Relaxed surfaces of Li2CuSn (F-43m)

Miller indices refer to the conventional cell with roughly a = 6.3 Å. A slab's termination, or an adsorbate's site, needn't be the most stable one. Unless it was free, the lattice is the bulk crystal's, which may come from another functional.

A (111) slab (4 Cu, 8 Li and 4 Sn atoms), relaxed in r2SCAN with the first 6 atoms held:
16
Lattice="4.4245 0 0 -2.2123 3.8317 0 0 0 27.8273" pbc="T T F"
Sn 2.212 1.277 11.656
Cu 0 0 12.559
Li 0 2.554 13.462
Li 2.212 1.277 14.365
Sn 0 0 15.268
Cu 0 2.554 16.172
Li 0 0 7.065
Sn 0 2.554 8.186
Cu 2.212 1.277 8.845
Li 0 0 9.839
Li 0 2.554 10.866
Li 2.212 1.277 16.952
Li 0 0 17.969
Sn 0 2.554 19.102
Cu 2.212 1.277 19.459
Li 0 0 20.578

A (110) slab (7 Cu, 14 Li and 7 Sn atoms), relaxed in r2SCAN:
28
Lattice="4.4245 0 0 0 6.2572 0 0 0 27.5535" pbc="T T F"
Li 0 6.107 6.856
Sn 2.212 4.613 7.131
Li 2.212 1.664 7.221
Cu 0 3.32 7.431
Sn 0 1.487 9.261
Cu 2.212 6.229 9.334
Li 2.212 3.119 9.412
Li 0 4.761 9.446
Li 0 0.027 11.581
Li 2.212 1.556 11.564
Cu 0 3.115 11.557
Sn 2.212 4.69 11.581
Sn 0 1.57 13.777
Li 2.212 3.107 13.777
Li 0 4.684 13.777
Cu 2.212 6.249 13.777
Li 0 0.027 15.972
Li 2.212 1.556 15.989
Cu 0 3.115 15.996
Sn 2.212 4.69 15.973
Li 2.212 3.119 18.141
Li 0 4.761 18.108
Cu 2.212 6.229 18.219
Sn 0 1.487 18.292
Cu 0 3.32 20.122
Li 2.212 1.664 20.333
Sn 2.212 4.613 20.423
Li 0 6.107 20.698

A (331) slab (8 Cu, 16 Li and 8 Sn atoms), relaxed in r2SCAN with the first 12 atoms held:
32
Lattice="4.4245 0 0 2.2123 9.643 0 0 0 25.4051" pbc="T T F"
Cu 4.425 4.06 10.729
Li 2.212 2.538 11.088
Li 4.425 1.015 11.447
Sn 4.425 9.135 11.805
Cu 2.212 7.613 12.164
Li 4.425 6.09 12.523
Li 2.212 4.568 12.882
Sn 4.425 3.045 13.241
Cu 2.212 1.523 13.6
Li 0 0 13.959
Li 4.425 8.12 14.318
Sn 2.212 6.598 14.676
Li 4.419 0.024 7.071
Sn 4.418 8.021 7.577
Cu 2.206 6.847 8.078
Li 2.209 3.351 8.208
Li 4.422 5.191 8.3
Sn 4.42 2.045 8.991
Cu 2.21 0.562 9.162
Li 2.21 8.741 9.733
Li 4.422 7.085 10.129
Sn 2.21 5.486 10.287
Cu 4.426 5.075 15.055
Li 2.214 3.611 15.274
Li 4.429 1.969 15.723
Cu 2.218 8.688 16.228
Sn 2.217 0.401 16.346
Li 4.431 7.142 16.749
Li 2.219 5.516 17.349
Cu 2.221 2.701 17.56
Sn 4.432 4.011 17.557
Li 4.431 1.087 18.178

A (221) slab (10 Cu, 20 Li and 10 Sn atoms), relaxed in r2SCAN with the first 16 atoms held:
40
Lattice="4.4245 0 0 0 13.2735 0 0 0 25.2301" pbc="T T F"
Li 2.212 2.95 10.79
Sn 0 9.586 10.79
Li 0 1.475 11.311
Cu 2.212 8.112 11.311
Sn 2.212 0 11.833
Li 0 6.637 11.833
Li 2.212 5.162 12.354
Cu 0 11.799 12.354
Sn 0 3.687 12.876
Li 2.212 10.324 12.876
Cu 2.212 2.212 13.397
Li 0 8.849 13.397
Li 0 0.737 13.919
Sn 2.212 7.374 13.919
Cu 0 5.899 14.44
Li 2.212 12.536 14.44
Li 0 0.037 7.127
Sn 2.212 11.712 7.77
Li 2.212 3.769 8.031
Cu 0 10.617 8.407
Sn 0 2.256 8.805
Li 2.212 8.993 8.794
Li 0 7.22 9.031
Cu 2.212 0.783 9.113
Sn 2.212 5.916 9.799
Li 0 12.676 9.831
Cu 0 4.487 10.221
Li 2.212 11.068 10.4
Li 2.212 4.498 14.832
Cu 2.212 9.606 15.22
Sn 0 10.985 15.178
Li 0 2.898 15.468
Li 0 8.15 15.925
Sn 2.212 1.401 16.235
Cu 0 0.063 16.268
Li 2.212 6.633 16.737
Sn 0 5.147 17.043
Li 2.212 11.76 16.957
Cu 2.212 3.834 17.186
Li 0 2.31 17.963
